Relaxed point defects in ZrNbP3O12 (R3c)

Each is one defect in a periodic cell, named by the atoms that it adds and removes. Nearby atoms may have rearranged, and its site needn't be the most stable one. Unless it was free, the lattice is the bulk crystal's, which may come from another functional.

O in place of one Zr atom (Nb6O73P18Zr5, charge +1, atomic moments summing to 2.6 μB), loosely relaxed in r2SCAN:
102
Lattice="0 5.0865 -7.5113 0 10.1731 7.5113 13.2152 7.6298 0" pbc="T T T"
O 11.212 11.631 -6.47
Nb 4.337 7.649 -6.399
O 0.316 6.608 -6.342
O 2.617 7.424 -5.548
P 1.08 7.278 -5.255
O 4.863 9.153 -5.264
P 10.758 12.632 -5.233
P 5.576 10.513 -5.073
O 0.586 8.67 -4.87
O 7.053 10.289 -4.837
O 9.642 11.736 -4.783
O 11.839 12.853 -4.216
O 1.081 6.385 -3.969
O 0.748 3.578 -3.874
Zr 8.787 10.127 -3.777
O 4.934 11.161 -3.83
Nb 0.134 5.157 -2.773
O 3.716 4.06 -2.69
O 7.855 8.723 -2.645
O 10.51 9.995 -2.553
Nb 4.442 12.677 -2.627
O 1.586 9.953 -2.507
O 12.106 16.667 -2.463
O 8.151 11.525 -2.382
O 12.112 11.699 -1.675
O 12.758 14.372 -1.734
O 1.64 4.844 -1.585
O 3.287 11.507 -1.561
O 8.295 6.61 -1.454
O 5.975 12.299 -1.464
O 3.933 14.229 -1.507
P 3.186 4.687 -1.428
P 7.642 8.005 -1.339
P 2.44 10.238 -1.3
P 11.284 10.442 -1.335
P 12.023 15.672 -1.33
O 3.763 6.063 -1.187
P 7.503 12.254 -1.236
P 11.836 19.896 -1.195
O 6.169 7.843 -1.069
O 8.025 13.663 -1.098
O 7.875 16.739 -1.106
O 3.383 9.09 -1.025
O 12.194 9.265 -0.955
O 10.579 15.325 -1.042
O 3.445 3.778 -0.216
O 8.343 8.758 -0.198
O 10.337 10.819 -0.18
O 1.55 10.525 -0.074
O 3.926 16.24 -0.104
O 12.698 16.275 -0.073
Zr 4.426 7.635 -0.024
Zr 8.798 15.257 -0.028
O 6.047 18.05 0.041
O 12.073 19.068 0.042
O 7.712 11.466 0.086
O 12.442 22.087 0.301
Nb 8.885 10.21 1.074
O 1.248 13.913 1.123
O 5.366 6.264 1.209
O 2.778 7.422 1.216
Nb 0.021 10.148 1.167
O 7.129 15.293 1.201
O 9.556 16.727 1.224
O 5.155 9.074 1.29
O 9.582 13.852 1.269
O 10.229 8.875 1.771
O 1.15 9 2.238
O 7.384 9.696 2.248
O 0.489 11.748 2.217
O 9.419 11.62 2.347
O 5.299 16.569 2.314
O 11.677 17.421 2.305
P 1.306 13.052 2.387
P 6.286 15.386 2.44
P 1.985 7.709 2.46
P 5.845 9.658 2.494
P 9.928 13.08 2.51
P 10.136 17.349 2.463
O 2.771 12.702 2.56
O 5.503 14.1 2.631
O 5.36 11.072 2.743
O 11.421 13.067 2.741
O 9.611 18.759 2.66
O 1.024 6.583 2.753
O 2.903 7.989 3.657
O 5.601 8.784 3.742
Zr 4.502 12.683 3.679
O 9.218 13.698 3.736
O 7.168 15.639 3.691
O 9.839 16.473 3.701
Zr 13.176 12.793 3.764
O 3.42 11.34 4.931
Nb 8.727 15.272 4.879
O 5.973 12.538 5.09
O 12.62 14.42 5.109
O 7.658 14.097 6.024
O 10.347 14.936 6.03
P 3.293 10.522 6.182
O 1.735 10.417 6.324
P 6.877 12.781 6.273
O 12.359 16.372 6.565

O in place of one Zr atom (Nb6O73P18Zr5, charge -1, atomic moments summing to 0.9 μB), loosely relaxed in r2SCAN:
102
Lattice="0 5.0865 -7.5113 0 10.1731 7.5113 13.2152 7.6298 0" pbc="T T T"
O 0.814 6.407 -6.355
Nb 4.472 7.621 -6.444
O 0.329 5.082 -6.311
O 11.244 11.903 -6.196
O 2.893 7.223 -5.264
O 4.85 9.173 -5.267
P 10.654 12.697 -5.078
P 1.394 7.097 -5.007
O 0.745 8.455 -4.961
P 5.496 10.554 -5.023
O 6.983 10.363 -4.827
O 9.515 11.865 -4.521
O 0.523 3.512 -3.897
O 11.661 13.033 -3.936
O 1.124 6.224 -3.81
O 4.856 11.182 -3.779
Zr 8.702 10.15 -3.733
O 1.73 9.968 -2.707
O 3.692 4.036 -2.576
O 7.737 8.693 -2.639
Nb 13.134 12.629 -2.633
Nb 4.306 12.775 -2.617
O 10.353 9.902 -2.528
O 12.372 16.445 -2.523
O 7.967 11.462 -2.32
O 12.045 11.438 -1.635
O 1.525 4.667 -1.524
O 8.345 6.61 -1.464
O 3.253 11.525 -1.514
O 5.876 12.462 -1.461
O 12.679 14.193 -1.532
O 3.785 14.25 -1.5
P 2.48 10.198 -1.418
P 12.074 19.932 -1.384
P 3.062 4.616 -1.336
P 7.596 7.956 -1.334
P 11.157 10.164 -1.263
P 12.037 15.592 -1.328
O 3.454 9.067 -1.181
P 7.38 12.247 -1.182
O 10.538 15.407 -1.201
O 3.575 6.018 -1.077
O 6.137 7.674 -1.061
O 8.043 13.611 -1.064
O 7.766 16.666 -1.103
O 12.844 21.135 -1.028
O 11.951 9.054 -0.741
O 8.231 8.733 -0.17
O 1.513 10.337 -0.228
O 10.169 10.746 -0.189
O 12.057 18.851 -0.246
O 3.343 3.716 -0.111
Zr 8.825 15.234 -0.068
O 4.019 16.267 -0.076
O 6.055 18.214 -0.114
Zr 4.363 7.623 -0.036
O 12.618 16.177 -0.027
O 7.508 11.455 0.129
Nb 13.156 17.838 1.013
Nb 8.791 10.198 1.104
O 9.537 16.785 1.134
O 2.703 7.595 1.18
O 5.096 9.146 1.191
O 9.824 13.906 1.178
O 5.249 6.322 1.271
O 7.275 15.094 1.277
O 1.514 14.343 1.365
O 0.497 11.966 1.831
O 10.044 8.98 2.005
O 1.002 9.048 2.24
O 5.62 16.682 2.224
O 11.611 17.617 2.212
O 7.272 9.692 2.29
O 9.257 11.723 2.278
P 1.852 7.766 2.413
P 5.731 9.725 2.43
P 1.273 13.148 2.41
P 10.011 13.067 2.417
P 10.074 17.465 2.367
P 6.394 15.363 2.47
O 9.469 18.841 2.547
O 0.949 6.553 2.568
O 5.295 11.165 2.621
O 11.483 12.759 2.607
O 5.387 14.244 2.618
O 2.696 12.738 2.658
Zr 0.036 5.043 3.631
O 9.819 16.593 3.613
O 2.727 7.952 3.664
O 5.378 8.878 3.673
Zr 4.51 12.731 3.702
O 9.442 13.786 3.653
O 7.23 15.538 3.746
O 6.185 12.765 4.909
O 12.573 14.148 4.867
Nb 8.918 15.313 4.875
O 3.779 11.365 4.978
O 10.546 15.106 5.879
O 7.954 14.044 6.061
P 3.222 10.626 6.188
P 6.977 12.854 6.186
O 1.771 10.69 6.346

O in place of one Nb atom (Nb5O73P18Zr6, charge +1, atomic moments summing to 3.4 μB), loosely relaxed in r2SCAN:
102
Lattice="0 5.0865 -7.5113 0 10.1731 7.5113 13.2152 7.6298 0" pbc="T T T"
O 11.422 12.748 -6.536
O 0.708 6.672 -6.409
Nb 4.539 7.604 -6.302
O 2.853 7.358 -5.29
P 1.314 7.26 -5.165
O 5.053 9.143 -5.213
P 10.769 12.878 -5.173
P 5.618 10.585 -5.12
O 0.761 8.644 -4.924
O 7.115 10.49 -4.911
O 10.03 11.588 -4.851
O 11.725 13.313 -4.067
O 1.109 6.288 -3.964
Zr 8.852 10.203 -3.894
O 4.921 11.237 -3.912
O 13.162 10.473 -3.485
O 12.927 11.71 -2.808
Nb 4.449 12.737 -2.666
O 7.826 8.896 -2.636
O 10.464 9.818 -2.598
O 8.28 11.703 -2.597
O 12.269 16.39 -2.599
O 3.686 4.127 -2.491
O 1.628 10.041 -2.55
O 12.134 11.512 -1.683
O 8.285 6.674 -1.601
O 6.057 12.313 -1.622
O 12.9 14.282 -1.609
O 3.324 11.572 -1.547
O 4.074 14.296 -1.519
P 7.609 8.057 -1.405
P 11.293 10.062 -1.39
P 7.588 12.313 -1.412
P 12.061 15.573 -1.359
P 2.465 10.298 -1.327
P 11.92 19.885 -1.288
P 3.159 4.693 -1.206
O 6.134 7.83 -1.162
O 12.364 9.024 -1.219
O 8.053 13.731 -1.202
O 7.828 16.678 -1.187
O 3.559 6.139 -1.123
O 3.397 9.135 -1.082
O 10.612 15.292 -1.084
O 1.612 4.497 -1.012
O 8.252 8.725 -0.167
Zr 4.409 7.685 -0.065
O 10.533 10.45 -0.145
O 1.561 10.543 -0.1
O 7.858 11.477 -0.146
Zr 8.799 15.254 -0.065
O 12.677 16.261 -0.112
O 12.081 18.966 -0.063
O 3.586 3.85 -0.003
Zr 0.005 15.234 0.008
O 3.964 16.284 -0.01
O 6.127 18.057 0.027
O 5.33 6.249 1.121
Nb 8.768 10.212 1.086
O 9.468 16.771 1.147
Nb 13.187 17.734 1.069
O 2.821 7.493 1.242
O 5.084 9.17 1.204
O 9.711 13.959 1.248
O 7.124 15.058 1.177
O 0.533 14.094 1.712
O 9.716 8.932 2.181
O 1.093 8.98 2.209
O 7.174 10.034 2.182
O 0.479 11.642 2.237
O 9.386 11.703 2.2
O 11.625 17.416 2.215
O 5.495 16.532 2.333
P 5.657 9.804 2.44
P 10.017 13.099 2.443
P 6.325 15.22 2.441
P 10.088 17.361 2.385
P 1.975 7.733 2.455
O 11.509 12.917 2.605
O 9.558 18.761 2.588
O 1.053 6.562 2.703
O 4.992 11.134 2.731
P 0.939 13.019 2.651
O 5.362 14.072 2.655
O 2.386 13.042 3.005
O 9.819 16.474 3.615
Zr 0.022 5.114 3.683
O 2.846 8.031 3.692
O 5.539 8.867 3.651
O 9.404 13.694 3.726
O 7.23 15.419 3.665
Zr 4.306 12.739 3.827
Nb 8.822 15.266 4.871
O 12.487 14.155 4.989
O 3.333 11.419 5.099
O 5.937 12.608 5.068
O 7.748 14.057 6.002
O 10.405 15.027 6.011
P 6.903 12.781 6.219
P 3.289 10.507 6.299
O 12.598 16.124 6.498
O 1.868 10.112 6.648

O in place of one Nb atom (Nb5O73P18Zr6, charge +3), loosely relaxed in r2SCAN:
102
Lattice="0 5.0865 -7.5113 0 10.1731 7.5113 13.2152 7.6298 0" pbc="T T T"
Nb 4.456 7.487 -6.45
O 0.554 6.826 -6.153
O 11.654 12.622 -6.12
O 4.931 9.063 -5.382
O 2.808 7.377 -5.349
P 5.481 10.493 -5.173
P 10.542 12.676 -5.128
P 1.309 7.406 -4.971
O 6.988 10.41 -4.997
O 9.795 11.386 -4.993
O 0.849 8.826 -4.696
Zr 8.645 10.031 -3.873
O 4.846 11.08 -3.899
O 1.074 6.606 -3.681
O 11.174 12.969 -3.595
O 1.323 4.081 -3.522
O 11.865 11.798 -3.153
Nb 4.428 12.648 -2.689
O 7.513 8.853 -2.637
O 8.285 11.612 -2.566
O 10.296 9.637 -2.55
O 1.533 10.329 -2.414
O 12.27 16.636 -2.392
O 1.789 3.668 -2.205
O 11.586 11.673 -1.768
O 6.105 12.44 -1.683
O 3.884 14.242 -1.667
P 3.202 4.39 -1.576
O 8.203 6.689 -1.609
O 0.179 7.081 -1.47
P 7.386 7.992 -1.399
P 11.104 10.099 -1.386
O 3.491 11.47 -1.435
P 7.624 12.33 -1.414
O 3.148 5.853 -1.234
O 5.932 7.635 -1.169
P 2.434 10.365 -1.209
O 8.214 13.708 -1.212
P 12.328 15.763 -1.152
O 3.132 9.029 -1.059
O 12.311 9.247 -1.099
P 11.866 20.09 -1.132
O 8.142 16.794 -1.027
O 10.947 15.185 -0.904
O 3.342 3.531 -0.328
Zr 4.12 7.463 -0.18
O 8.039 8.711 -0.198
O 10.328 10.394 -0.113
O 7.78 11.496 -0.109
Zr 9.037 15.214 -0.051
O 3.934 16.123 -0.074
O 6.072 17.934 -0.102
Zr 0.065 0.175 0.08
O 1.649 10.753 0.065
O 12.779 16.57 0.092
O 12.188 19.251 0.129
O 4.95 8.975 1.041
O 5.115 6.197 1.107
Nb 8.66 10.169 1.056
O 7.32 15.255 1.117
O 2.614 7.455 1.22
Nb 0.096 10.461 1.32
O 9.663 13.79 1.288
O 9.866 16.592 1.254
O 1.081 14.287 1.566
O 7.079 9.805 2.083
O 9.675 8.816 2.199
O 5.438 16.434 2.215
O 1.22 9.21 2.327
P 5.555 9.586 2.266
O 9.246 11.587 2.303
P 6.49 15.293 2.37
O 11.745 17.701 2.439
P 1.861 7.802 2.476
O 4.979 10.956 2.542
O 0.657 12.033 2.536
P 9.898 12.979 2.539
P 10.238 17.311 2.522
O 2.978 12.977 2.6
P 1.518 13.301 2.602
O 5.782 13.969 2.58
O 0.746 6.798 2.69
O 9.411 18.576 2.662
O 11.384 12.798 2.771
O 5.412 8.691 3.498
O 7.343 15.648 3.6
O 2.776 7.844 3.705
Zr 4.717 12.61 3.681
O 10.046 16.4 3.749
Zr 13.137 12.952 3.814
O 9.275 13.659 3.771
O 4.214 14.278 4.863
Nb 8.817 15.292 4.916
O 3.505 11.469 4.996
O 6.271 12.284 4.973
O 12.437 14.364 5.136
O 7.67 14.097 5.976
P 3.251 10.53 6.149
P 7.038 12.705 6.214
O 10.334 15.06 6.191
O 1.766 10.368 6.451
O 12.452 16.388 6.589

O in place of one Nb atom (Nb5O73P18Zr6, charge -1, atomic moments summing to 1.7 μB), loosely relaxed in r2SCAN:
102
Lattice="0 5.0865 -7.5113 0 10.1731 7.5113 13.2152 7.6298 0" pbc="T T T"
O 11.342 12.683 -6.653
Nb 4.493 7.614 -6.402
O 0.665 6.459 -6.179
O 2.835 7.423 -5.52
O 5.037 9.147 -5.268
P 10.716 12.792 -5.265
P 5.679 10.541 -5.114
O 9.826 11.565 -5.053
P 1.355 7.145 -4.998
O 0.749 8.56 -4.935
O 7.158 10.362 -4.847
O 11.716 13.041 -4.18
O 0.387 3.52 -3.869
O 4.99 11.228 -3.914
Zr 8.931 10.261 -3.8
Zr 13.21 17.658 -3.806
O 1.452 6.405 -3.736
O 3.592 4.107 -2.657
Nb 4.372 12.708 -2.688
O 1.686 10.017 -2.623
O 10.632 10.447 -2.551
O 8.156 11.764 -2.606
O 12.458 16.089 -2.568
O 7.999 8.938 -2.457
O 12.505 19.131 -2.469
O 12.529 12.914 -1.756
O 8.299 6.645 -1.55
O 5.99 12.453 -1.602
O 3.838 14.231 -1.572
O 3.395 11.445 -1.533
P 2.484 10.207 -1.365
P 7.507 12.296 -1.356
P 3.081 4.636 -1.337
P 7.615 8.02 -1.325
P 12.087 15.46 -1.262
P 11.961 19.921 -1.306
O 3.562 6.071 -1.188
O 6.118 7.807 -1.233
P 11.309 10.529 -1.213
O 10.6 15.236 -1.152
O 7.897 16.645 -1.25
O 1.603 4.393 -1.076
O 3.352 9.001 -1.101
O 12.402 9.502 -1.074
O 8.083 13.651 -1.016
O 12.871 14.04 -0.951
O 11.758 12.063 -0.817
O 3.714 3.806 -0.184
O 1.567 10.479 -0.159
O 7.668 11.326 -0.177
Zr 4.393 7.562 -0.092
Zr 13.167 7.762 -0.071
O 10.303 10.409 -0.062
O 12.65 16.249 -0.086
O 3.981 16.253 -0.142
O 8.149 8.581 0.004
Zr 8.852 15.27 -0.038
O 6.199 17.973 0.003
O 12.168 19.098 -0.01
O 5.459 6.256 1.133
Nb 0.033 10.175 1.105
Nb 8.698 10.16 1.127
O 2.807 7.3 1.241
O 5.024 9.114 1.154
O 0.718 13.888 1.174
O 7.22 15.155 1.218
O 9.529 16.833 1.169
O 9.835 14.007 1.296
O 1.129 8.902 2.139
O 9.733 8.936 2.209
O 7.107 9.926 2.24
O 0.601 11.639 2.211
O 9.193 11.761 2.168
O 5.455 16.534 2.302
O 11.684 17.435 2.25
P 1.896 7.583 2.406
P 5.572 9.782 2.383
P 1.089 13.125 2.418
P 10.153 17.363 2.441
P 9.965 13.068 2.466
P 6.364 15.305 2.453
O 0.898 6.471 2.628
O 4.98 11.156 2.573
O 2.596 13.009 2.595
O 5.497 14.079 2.641
O 11.41 12.717 2.728
O 9.646 18.754 2.756
O 5.337 8.908 3.628
O 9.89 16.424 3.632
O 2.737 7.817 3.682
Zr 4.33 12.765 3.701
O 9.335 13.689 3.726
O 7.243 15.546 3.694
O 3.412 11.387 4.934
Nb 8.832 15.252 4.894
O 5.966 12.571 5.025
O 7.758 14.028 5.976
O 10.421 14.97 6.011
P 3.232 10.555 6.18
P 6.926 12.728 6.177
O 12.549 16.227 6.306
O 1.759 10.378 6.464

O in place of one Nb atom (Nb5O73P18Zr6, charge -3), loosely relaxed in r2SCAN:
102
Lattice="0 5.0865 -7.5113 0 10.1731 7.5113 13.2152 7.6298 0" pbc="T T T"
Nb 4.51 7.582 -6.441
O 11.377 12.644 -6.433
O 0.6 6.642 -6.138
O 2.836 7.5 -5.628
O 5.057 9.112 -5.306
P 5.596 10.547 -5.116
P 10.691 12.792 -5.062
P 1.354 7.345 -5.01
O 0.817 8.785 -4.981
O 7.082 10.49 -4.887
O 9.876 11.488 -4.884
O 11.535 13.216 -3.954
O 4.868 11.148 -3.889
Zr 8.846 10.187 -3.771
O 1.518 6.694 -3.718
Zr 13.146 17.73 -3.74
O 0.673 3.13 -3.464
O 1.075 4.419 -2.868
O 3.962 4.224 -2.743
Nb 4.345 12.698 -2.695
O 7.632 8.907 -2.559
O 1.678 10.166 -2.612
O 8.163 11.713 -2.554
O 10.39 9.892 -2.506
O 12.433 16.321 -2.474
O 12.484 19.223 -2.378
O 3.84 14.301 -1.676
O 1.696 4.061 -1.59
O 8.203 6.672 -1.616
O 5.982 12.466 -1.642
P 3.219 4.57 -1.485
O 3.398 11.499 -1.451
P 7.402 7.996 -1.387
O 5.93 7.626 -1.267
P 2.432 10.29 -1.324
P 11.245 10.306 -1.287
O 11.793 11.648 -1.253
P 7.504 12.314 -1.342
O 3.345 6.037 -1.183
P 12.265 15.461 -1.211
O 8.045 16.687 -1.234
P 11.934 20.015 -1.225
O 3.257 9.045 -1.082
O 12.231 9.137 -1.077
O 8.055 13.704 -1.098
O 10.741 15.212 -1.083
O 13.186 14.367 -0.976
O 3.696 3.758 -0.29
O 4.035 16.225 -0.158
Zr 4.223 7.548 -0.097
O 7.899 8.6 -0.078
O 10.189 10.166 -0.07
O 1.52 10.577 -0.125
O 7.643 11.429 -0.113
Zr 8.999 15.218 -0.1
O 12.508 16.549 -0.016
O 6.233 17.935 -0.026
Zr 13.134 7.778 0.095
O 12.099 19.258 0.108
O 5.27 6.253 1.148
O 4.989 9.098 1.065
Nb 8.706 10.085 1.088
O 9.705 16.736 1.146
Nb 13.166 17.871 1.134
O 7.279 15.268 1.153
O 2.698 7.37 1.281
O 9.72 13.887 1.291
O 0.777 14.081 1.555
O 9.539 8.791 2.192
O 1.084 9.01 2.21
O 7.051 9.906 2.221
P 5.552 9.707 2.32
O 0.702 11.707 2.304
O 9.197 11.656 2.256
O 5.399 16.458 2.266
P 6.421 15.301 2.38
P 10.128 17.378 2.441
O 11.646 17.663 2.399
P 1.799 7.665 2.458
P 9.901 12.998 2.495
O 5.664 13.99 2.545
O 4.903 11.056 2.582
P 1.268 13.096 2.559
O 2.782 13.072 2.612
O 0.771 6.596 2.681
O 9.373 18.665 2.663
O 11.366 12.756 2.766
O 5.304 8.781 3.524
O 7.246 15.58 3.648
O 9.901 16.418 3.631
O 2.678 7.838 3.723
Zr 4.503 12.718 3.675
O 9.276 13.678 3.74
Nb 8.822 15.286 4.879
O 3.375 11.519 4.981
O 6.086 12.45 5.003
O 7.739 14.055 5.967
O 10.393 15.08 6.041
P 3.213 10.596 6.173
P 7.012 12.7 6.18
O 12.566 16.294 6.406
O 1.772 10.395 6.55

O in place of one Nb atom (Nb5O73P18Zr6, charge +2, atomic moments summing to 2.6 μB), loosely relaxed in r2SCAN:
102
Lattice="0 5.0865 -7.5113 0 10.1731 7.5113 13.2152 7.6298 0" pbc="T T T"
Nb 4.488 7.484 -6.481
O 0.585 6.909 -6.378
O 11.672 12.603 -6.157
O 2.814 7.355 -5.443
O 4.943 9.042 -5.379
P 1.308 7.475 -5.184
P 5.449 10.485 -5.165
P 10.55 12.652 -5.182
O 6.96 10.444 -4.982
O 9.786 11.375 -5.031
O 0.893 8.883 -4.846
O 0.949 6.722 -3.855
Zr 8.614 10.045 -3.874
O 4.801 11.052 -3.888
O 11.188 12.923 -3.614
O 1.33 4.138 -3.52
O 11.848 11.747 -3.191
Nb 4.417 12.631 -2.689
O 7.494 8.883 -2.612
O 10.273 9.633 -2.575
O 8.314 11.642 -2.567
O 1.583 10.359 -2.434
O 12.489 16.439 -2.358
O 1.803 3.694 -2.213
O 11.632 11.635 -1.812
O 6.11 12.41 -1.691
O 3.922 14.242 -1.681
P 3.225 4.411 -1.589
O 8.188 6.7 -1.611
P 7.37 7.998 -1.386
P 11.096 10.053 -1.409
O 3.488 11.496 -1.384
P 7.627 12.336 -1.414
O 3.16 5.876 -1.25
O 12.289 9.18 -1.159
P 2.431 10.381 -1.191
O 8.193 13.715 -1.178
O 0.142 6.946 -1.122
O 5.92 7.635 -1.15
P 11.858 20.069 -1.117
O 3.129 9.047 -1.029
P 12.307 15.738 -1.04
O 8.169 16.79 -1.043
O 10.903 15.214 -0.891
O 3.376 3.549 -0.344
O 8.039 8.707 -0.184
Zr 4.097 7.479 -0.149
O 10.347 10.382 -0.133
O 7.793 11.483 -0.117
O 3.959 16.12 -0.101
O 6.103 17.918 -0.11
Zr 0.089 0.144 0.025
Zr 9.032 15.219 -0.009
O 1.6 10.751 0.064
O 12.674 16.629 0.167
O 12.163 19.318 0.199
O 4.977 8.972 1.043
O 5.07 6.182 1.118
Nb 8.659 10.173 1.062
O 7.318 15.275 1.133
O 2.58 7.47 1.247
O 9.716 13.791 1.309
O 9.876 16.609 1.271
Nb 0.063 10.485 1.35
O 1.083 14.327 1.573
O 7.099 9.799 2.1
O 9.712 8.814 2.185
O 5.423 16.428 2.223
P 5.567 9.574 2.277
O 9.247 11.59 2.298
O 1.17 9.213 2.361
P 6.484 15.298 2.382
P 1.822 7.805 2.506
P 10.213 17.342 2.535
O 11.709 17.779 2.487
O 4.994 10.945 2.559
O 0.661 12.075 2.561
O 2.985 13.011 2.598
P 9.922 12.977 2.558
P 1.526 13.338 2.611
O 5.795 13.963 2.583
O 0.718 6.792 2.745
O 9.344 18.581 2.67
O 11.391 12.738 2.837
O 5.426 8.662 3.496
O 7.332 15.656 3.612
O 2.761 7.858 3.723
Zr 4.717 12.608 3.679
O 9.287 13.668 3.783
O 10.033 16.426 3.765
Zr 13.163 12.889 3.856
O 4.232 14.294 4.845
Nb 8.823 15.3 4.915
O 3.51 11.47 4.981
O 6.28 12.277 4.964
O 12.387 14.23 5.199
O 7.677 14.094 5.969
P 3.275 10.523 6.128
P 7.064 12.692 6.194
O 10.326 15.087 6.209
O 1.791 10.33 6.423
O 12.488 16.364 6.518

O in place of one Nb atom (Nb5O73P18Zr6, charge -2, atomic moments summing to 0.8 μB), loosely relaxed in r2SCAN:
102
Lattice="0 5.0865 -7.5113 0 10.1731 7.5113 13.2152 7.6298 0" pbc="T T T"
Nb 4.498 7.576 -6.429
O 11.423 12.663 -6.382
O 0.608 6.674 -6.172
O 2.833 7.501 -5.577
O 5.041 9.103 -5.29
P 5.563 10.543 -5.119
P 10.666 12.765 -5.063
P 1.337 7.373 -5.019
O 0.812 8.817 -5.002
O 7.058 10.49 -4.901
O 9.85 11.482 -4.88
O 4.86 11.151 -3.886
O 11.525 13.083 -3.885
Zr 8.768 10.148 -3.803
O 1.406 6.702 -3.727
Zr 13.155 17.754 -3.729
O 0.657 3.164 -3.49
O 1.095 4.43 -2.891
O 3.977 4.205 -2.713
Nb 4.353 12.701 -2.687
O 7.627 8.885 -2.571
O 1.683 10.171 -2.608
O 10.367 9.821 -2.531
O 8.184 11.673 -2.537
O 12.442 16.333 -2.464
O 3.853 14.299 -1.659
O 1.693 4.046 -1.602
O 8.216 6.669 -1.597
O 5.997 12.444 -1.637
P 3.212 4.559 -1.47
O 11.72 11.658 -1.535
P 7.422 7.99 -1.376
O 3.402 11.504 -1.449
P 2.435 10.296 -1.319
P 11.195 10.263 -1.332
P 7.516 12.306 -1.343
O 3.329 6.031 -1.182
O 5.953 7.646 -1.215
P 12.254 15.467 -1.212
O 8.041 16.695 -1.214
P 11.924 20.02 -1.216
O 3.255 9.049 -1.075
O 12.262 9.212 -1.053
O 8.076 13.692 -1.113
O 10.732 15.232 -1.09
O 13.132 14.321 -1.01
O 3.661 3.758 -0.257
Zr 4.208 7.543 -0.097
O 7.982 8.633 -0.102
O 10.237 10.271 -0.074
O 1.521 10.588 -0.124
O 7.664 11.431 -0.097
Zr 8.99 15.224 -0.098
O 3.992 16.228 -0.14
O 12.536 16.52 -0.007
O 6.206 17.937 -0.03
Zr 13.185 7.775 0.093
O 12.1 19.247 0.105
O 5.243 6.238 1.142
O 4.992 9.08 1.083
Nb 8.7 10.116 1.098
Nb 13.175 17.87 1.136
O 7.281 15.254 1.154
O 9.71 16.717 1.162
O 2.688 7.378 1.281
O 9.729 13.871 1.277
O 0.812 14.099 1.531
O 9.602 8.824 2.207
O 1.101 9.034 2.224
O 7.074 9.878 2.2
P 5.562 9.696 2.327
O 0.684 11.73 2.29
O 9.21 11.651 2.258
O 5.405 16.458 2.263
P 6.424 15.299 2.383
P 10.14 17.366 2.449
O 11.655 17.658 2.401
P 1.806 7.684 2.467
P 9.911 13.007 2.496
P 1.277 13.106 2.547
O 4.942 11.056 2.582
O 2.785 13.068 2.62
O 5.664 13.993 2.557
O 0.772 6.622 2.698
O 9.383 18.66 2.659
O 11.372 12.758 2.77
O 5.337 8.785 3.544
O 7.254 15.588 3.647
O 9.91 16.423 3.65
O 2.698 7.854 3.724
Zr 4.512 12.715 3.68
O 9.273 13.679 3.733
Nb 8.817 15.278 4.882
O 3.381 11.509 4.977
O 6.089 12.433 5.002
O 12.496 14.169 5.134
O 7.726 14.056 5.966
O 10.384 15.063 6.047
P 3.214 10.591 6.168
P 7.001 12.7 6.185
O 12.526 16.315 6.439
O 1.762 10.378 6.517

O in place of one P atom (Nb6O73P17Zr6, charge -1), loosely relaxed in r2SCAN:
102
Lattice="0 5.0865 -7.5113 0 10.1731 7.5113 13.2152 7.6298 0" pbc="T T T"
Nb 4.405 7.655 -6.379
O 11.556 12.51 -6.36
O 0.639 6.6 -6.298
O 2.798 7.349 -5.318
O 4.952 9.151 -5.226
P 1.271 7.173 -5.06
P 5.605 10.542 -5.051
P 10.775 12.738 -5.093
O 7.093 10.369 -4.857
O 9.842 11.566 -4.86
O 0.702 8.57 -4.804
O 11.646 13.02 -3.882
O 0.602 3.56 -3.769
O 1.127 6.294 -3.837
Zr 8.834 10.153 -3.796
O 4.97 11.171 -3.801
O 11.582 16.212 -3.162
O 10.459 9.898 -2.568
Nb 4.446 12.707 -2.613
O 3.759 4.048 -2.514
O 7.813 8.884 -2.509
O 1.583 9.929 -2.477
O 8.216 11.691 -2.517
Nb 13.195 12.788 -2.545
O 12.471 19.029 -2.371
O 11.31 15.822 -1.966
O 10.118 15.287 -1.88
O 3.302 11.506 -1.578
O 12.665 14.205 -1.598
O 8.329 6.653 -1.535
O 12.09 11.468 -1.509
O 6.028 12.328 -1.498
O 3.986 14.259 -1.487
O 1.6 4.754 -1.426
P 11.321 10.163 -1.353
P 3.115 4.673 -1.305
P 7.607 8.007 -1.306
P 2.443 10.249 -1.262
P 7.56 12.274 -1.297
P 11.926 19.869 -1.225
O 3.683 6.063 -1.093
O 6.135 7.74 -1.105
O 12.248 8.997 -1.119
O 8.046 13.692 -1.053
O 7.827 16.71 -1.055
O 3.408 9.102 -1.043
O 3.414 3.801 -0.055
O 10.397 10.355 -0.114
O 7.808 11.41 -0.053
O 3.926 16.289 -0.069
Zr 4.393 7.64 -0.016
O 8.224 8.631 -0.044
O 1.605 10.573 -0.044
Zr 0.042 15.195 -0.029
Zr 8.788 15.271 0.018
O 6.04 18.128 -0.038
O 12.688 16.363 0.141
O 12.046 19.136 0.091
Nb 8.865 10.15 1.121
O 9.705 16.732 1.106
Nb 13.169 17.72 1.122
O 5.33 6.279 1.235
O 2.753 7.499 1.24
O 9.803 13.931 1.178
O 5.155 9.094 1.252
O 0.956 13.95 1.268
O 7.249 15.186 1.292
O 9.886 8.916 2.217
O 9.432 11.705 2.211
O 7.281 9.885 2.272
O 0.592 11.721 2.333
O 5.469 16.596 2.275
O 1.15 9.055 2.391
P 10.04 13.107 2.425
P 10.134 17.39 2.413
O 11.631 17.609 2.448
P 1.962 7.786 2.487
P 5.755 9.733 2.477
P 1.193 13.08 2.506
P 6.327 15.34 2.493
O 2.725 12.964 2.649
O 11.535 12.983 2.643
O 5.452 14.122 2.612
O 9.385 18.697 2.588
O 5.161 11.104 2.697
O 1.047 6.585 2.761
O 9.78 16.452 3.596
Zr 0.079 5.14 3.698
O 2.909 7.958 3.692
O 5.552 8.835 3.714
Zr 4.397 12.724 3.715
O 9.352 13.729 3.652
O 7.166 15.549 3.758
Nb 8.832 15.283 4.878
O 3.481 11.376 4.986
O 6.068 12.576 4.995
O 7.785 14.059 6.018
O 10.413 14.987 5.97
P 3.274 10.535 6.214
P 6.899 12.807 6.219
O 12.583 16.147 6.319
O 1.806 10.294 6.45
